Relaxed crystal structures

In5Ga3O12 (P63/mmc), relaxed in HSE06:
{"group": "P6_3/mmc", "cell": {"a": 6.718, "c": 12.196}, "sites": [["In", "2a", 0, 0, 0], ["In", "6g", 0.5, 0, 0], ["In", "2d", "1/3", "2/3", 0.75], ["Ga", "6h", 0.1666, 0.3332, 0.25], ["O", "2b", 0, 0, 0.25], ["O", "6h", 0.4898, 0.9796, 0.25], ["O", "12k", 0.1652, 0.3304, 0.0869], ["O", "4f", "1/3", "2/3", 0.5784]]}

In4Ga2O9 (Cmcm), relaxed in HSE06:
{"group": "Cmcm", "cell": {"a": 10.104, "b": 5.835, "c": 12.276}, "sites": [["In", "4a", 0, 0, 0], ["In", "8e", 0.3303, 0, 0], ["In", "4c", 0, 0.3336, 0.25], ["Ga", "8g", 0.3333, 0.3335, 0.25], ["O", "4c", 0, 0.9749, 0.25], ["O", "8g", 0.1793, 0.5129, 0.25], ["O", "8f", 0, 0.3333, 0.0801], ["O", "16h", 0.3333, 0.3334, 0.086]]}

In4Ga2O9 (C2/m), relaxed in HSE06:
{"group": "C2/m", "cell": {"a": 13.096, "b": 9.851, "c": 6.139, "beta": 102.57}, "sites": [["In", "4i", 0.1521, 0, 0.3158], ["In", "8j", 0.1566, 0.3285, 0.3133], ["In", "4i", 0.413, 0, 0.2109], ["Ga", "8j", 0.4087, 0.338, 0.2046], ["O", "4i", 0.0166, 0, 0.7476], ["O", "8j", 0.0103, 0.3172, 0.7444], ["O", "4i", 0.3237, 0, 0.4439], ["O", "8j", 0.3294, 0.3333, 0.4274], ["O", "4i", 0.3453, 0, 0.8869], ["O", "8j", 0.3398, 0.3373, 0.9084]]}

In4Ga2O9 (C2/c), relaxed in HSE06:
{"group": "C2/c", "cell": {"a": 10.105, "b": 5.834, "c": 12.728, "beta": 105.33}, "sites": [["In", "4d", 0.25, 0.25, 0.5], ["In", "8f", 0.0848, 0.2545, 0], ["In", "4e", 0, 0.0832, 0.25], ["Ga", "8f", 0.3333, 0.0833, 0.25], ["O", "4e", 0, 0.7246, 0.25], ["O", "8f", 0.1794, 0.2626, 0.2501], ["O", "8f", 0.9433, 0.0834, 0.0801], ["O", "8f", 0.2787, 0.0834, 0.086], ["O", "8f", 0.612, 0.0832, 0.086]]}
